Relaxed structures from a DFT study of the aqueous equilibrium [Ir(OH)(H2O)5]²⁺ ⇌ [Ir(OH)2(H2O)4]⁺ + H⁺

They can include metastable forms and fragments. Learned potentials proposed many of the starting structures.

A dissolved species (11 H, 1 Ir and 6 O atoms, charge +2, singlet), relaxed in B3LYP-D4 in a continuum of water:
18
pbc="F F F"
Ir -0.067 -0.033 -0.017
O 0.735 1.864 -0.183
O -0.875 -1.924 0.18
O -0.799 -0.004 -1.874
O -1.809 0.791 0.723
O 0.669 -0.142 1.983
O 1.661 -0.86 -0.786
H -2.207 0.266 1.442
H -0.205 -2.631 0.227
H 1.179 -0.95 2.169
H 2.471 -0.365 -0.565
H 0.111 2.567 0.078
H -0.817 0.913 -2.188
H -2.494 0.862 0.032
H 1.616 -0.882 -1.761
H -1.446 -2.151 -0.578
H 1.262 0.597 2.211
H 1.014 2.082 -1.091

A dissolved species (11 H, 1 Ir and 6 O atoms, charge +2, singlet), relaxed in B3LYP-D4 in a continuum of water:
18
pbc="F F F"
Ir 0.03 0.005 0.036
O 1.334 0.491 1.466
O 1.012 -1.743 -0.458
O -1.451 -0.443 -1.434
O -1.053 -1.062 1.434
O -0.952 1.767 0.48
O 1.19 1.005 -1.348
H 2.076 -0.132 1.439
H 1.298 -2.26 0.318
H 1.816 -1.594 -0.99
H -1.348 0.058 -2.262
H -1.45 -1.381 -1.696
H -2 -0.834 1.46
H -0.711 -0.893 2.333
H -0.566 2.21 1.258
H -1.9 1.654 0.678
H 1.957 1.422 -0.911
H 0.718 1.728 -1.803

A dissolved species (11 H, 1 Ir and 6 O atoms, charge +2, singlet), relaxed in B3LYP-D4 in a continuum of water:
18
pbc="F F F"
Ir -0.044 -0.053 -0.028
O 0.761 1.847 -0.101
O -0.816 -1.968 0.066
O -0.804 0.062 -1.87
O -1.792 0.758 0.711
O 0.684 -0.256 1.967
O 1.691 -0.862 -0.801
H -2.239 0.192 1.367
H -1.319 -2.196 -0.739
H 1.361 -0.947 2.068
H 2.495 -0.35 -0.595
H 0.121 2.529 -0.374
H -0.483 0.874 -2.29
H -2.436 0.893 -0.01
H 1.646 -0.908 -1.775
H -1.43 -2.103 0.811
H 1.091 0.56 2.309
H 1.514 1.928 -0.716

A dissolved species (11 H, 1 Ir and 6 O atoms, charge +2, singlet), relaxed in B3LYP-D4 in a continuum of water:
18
pbc="F F F"
Ir 0.039 0.05 0.06
O -0.409 0.136 2.075
O 0.337 -1.99 0.119
O -2.015 -0.298 -0.403
O 0.462 0.017 -1.962
O -0.216 2.1 0.003
O 1.941 0.38 0.568
H -2.211 -0.228 -1.354
H -0.878 -0.652 2.405
H 0.746 -0.861 -2.276
H -0.611 2.428 -0.826
H 2.517 -0.063 -0.074
H 1.111 -2.233 0.662
H 1.178 0.631 -2.21
H 0.404 0.204 2.611
H -2.624 0.322 0.036
H 0.645 2.553 0.088
H -0.416 -2.494 0.479

A dissolved species with 12 outer waters (35 H, 1 Ir and 18 O atoms, charge +2, singlet), relaxed in B3LYP-D4 in a continuum of water:
54
pbc="F F F"
Ir -0.63 0.249 0.391
O -0.265 2.292 0.354
O -0.987 -1.778 0.541
O -1.879 0.423 -1.209
O -2.224 0.501 1.705
O 0.612 0.029 2.069
O 0.935 0.085 -0.948
H -2.179 -0.21 2.408
H -0.223 -2.385 0.269
H 1.265 -0.714 1.961
H 1.849 0.181 -0.539
H -1.04 2.812 0.722
H -1.718 1.271 -1.65
H -3.077 0.333 1.21
H 0.935 -0.729 -1.531
H -1.817 -2.102 0.071
H 1.173 0.838 2.185
H -0.073 2.601 -0.577
O 1.015 -3.312 -0.11
H 1.132 -2.996 -1.032
H 1.699 -2.846 0.424
O -4.156 -0.034 -0.034
H -4.916 0.537 -0.218
H -3.414 0.25 -0.651
O 3.285 0.455 0.185
H 4.041 0.727 -0.392
H 3.077 1.211 0.776
O 0.432 2.588 -2.187
H 0.785 1.682 -2.069
H 1.205 3.145 -2.369
O -3.183 -2.604 -0.679
H -2.859 -2.408 -1.587
H -3.761 -1.843 -0.464
O -1.805 -1.607 -2.874
H -1.827 -0.769 -2.313
H -2.179 -1.368 -3.736
O -2.392 3.318 1.512
H -2.544 2.446 1.926
H -2.223 3.929 2.246
O 0.825 -2.029 -2.546
H -0.13 -1.95 -2.813
H 1.348 -1.985 -3.36
O -1.975 -1.686 3.193
H -1.319 -1.652 3.906
H -1.489 -2.022 2.411
O 2.07 2.295 1.869
H 1.315 2.65 1.354
H 2.287 2.957 2.542
O 5.397 1.12 -1.425
H 5.227 0.919 -2.359
H 5.61 2.067 -1.416
O 2.561 -1.757 1.546
H 3.05 -1.044 1.066
H 3.153 -2.078 2.243

A dissolved species with 12 outer waters (35 H, 1 Ir and 18 O atoms, charge +2, singlet), relaxed in B3LYP-D4 in a continuum of water:
54
pbc="F F F"
Ir -0.461 -0.063 -0.239
O -0.444 2.003 -0.306
O -0.505 -2.123 -0.063
O -0.846 -0.227 -2.239
O -2.481 0.046 0.205
O -0.105 0.052 1.816
O 1.583 -0.159 -0.617
H -2.882 -0.859 0.184
H 0.129 -2.618 -0.67
H 0.37 -0.746 2.174
H 2.002 0.736 -0.464
H -0.953 2.405 -1.077
H -0.98 0.661 -2.604
H -2.998 0.552 -0.483
H 1.743 -0.419 -1.569
H -1.417 -2.479 -0.213
H 0.475 0.824 2.079
H 0.477 2.361 -0.321
O 1.622 1.931 2.601
H 1.275 2.679 3.143
H 2.149 1.351 3.207
O 1.29 -3.391 -1.518
H 2 -3.237 -0.859
H 1.458 -2.721 -2.216
O -3.886 1.128 -1.808
H -4.825 1.335 -1.684
H -3.845 0.289 -2.33
O 1.413 -1.913 2.846
H 1.036 -2.713 3.243
H 1.967 -2.212 2.081
O 1.453 -1.113 -3.081
H 1.799 -0.728 -3.9
H 0.511 -0.774 -2.958
O 2.218 2.311 0.04
H 2.164 2.276 1.033
H 2.949 2.899 -0.2
O 2.835 0.062 4.173
H 2.389 -0.721 3.772
H 3.783 -0.092 4.043
O 2.843 -2.342 0.581
H 3.808 -2.276 0.647
H 2.541 -1.485 0.203
O -3.132 -2.504 -0.401
H -3.31 -2.268 -1.347
H -3.775 -3.179 -0.138
O -1.94 3.003 -2.213
H -1.589 2.973 -3.116
H -2.699 2.371 -2.199
O -3.173 -1.301 -2.81
H -3.193 -1.667 -3.706
H -2.237 -0.957 -2.656
O 0.641 4.014 4.099
H 1.06 4.863 3.885
H -0.306 4.165 3.949

A dissolved species with 12 outer waters (35 H, 1 Ir and 18 O atoms, charge +2, singlet), relaxed in B3LYP-D4 in a continuum of water:
54
pbc="F F F"
Ir -0.01 0.124 0.367
O 0.64 2.039 -0.087
O -0.688 -1.761 0.896
O -0.783 -0.087 -1.506
O -1.791 0.912 1.064
O 0.794 0.286 2.308
O 1.78 -0.675 -0.331
H -1.889 0.767 2.049
H 0.049 -2.425 0.883
H 1.293 -0.532 2.62
H 2.578 -0.125 -0.065
H -0.12 2.664 -0.229
H -1.387 0.649 -1.725
H -2.613 0.536 0.608
H 1.779 -0.672 -1.329
H -1.37 -2.075 0.23
H 1.426 1.049 2.374
H 1.258 2.085 -0.886
O -1.657 3.402 -0.155
H -1.938 2.754 0.525
H -1.786 4.283 0.229
O -1.613 0.585 3.689
H -1.951 -0.257 4.033
H -0.666 0.421 3.491
O 1.353 -0.313 -2.926
H 0.416 -0.23 -2.549
H 1.337 -0.99 -3.618
O -3.891 0.077 -0.258
H -3.717 0.685 -1.011
H -3.578 -0.799 -0.578
O -2.828 1.862 -2.114
H -2.508 2.611 -1.565
H -3.091 2.24 -2.966
O 2.434 2.059 -2.002
H 3.138 1.727 -1.409
H 2.166 1.27 -2.524
O 2.402 2.409 2.012
H 1.785 2.682 1.302
H 2.533 3.179 2.586
O -2.401 -2.11 -1.063
H -1.804 -1.404 -1.449
H -2.42 -2.869 -1.691
O 1.599 -3.176 0.812
H 1.787 -4.028 0.39
H 1.932 -2.474 0.213
O -2.538 -4.281 -2.777
H -1.735 -4.825 -2.795
H -2.683 -4.033 -3.704
O 3.826 0.902 0.217
H 4.686 0.531 0.465
H 3.543 1.481 0.962
O 2.001 -1.883 3.186
H 2.94 -1.754 3.391
H 1.983 -2.493 2.413
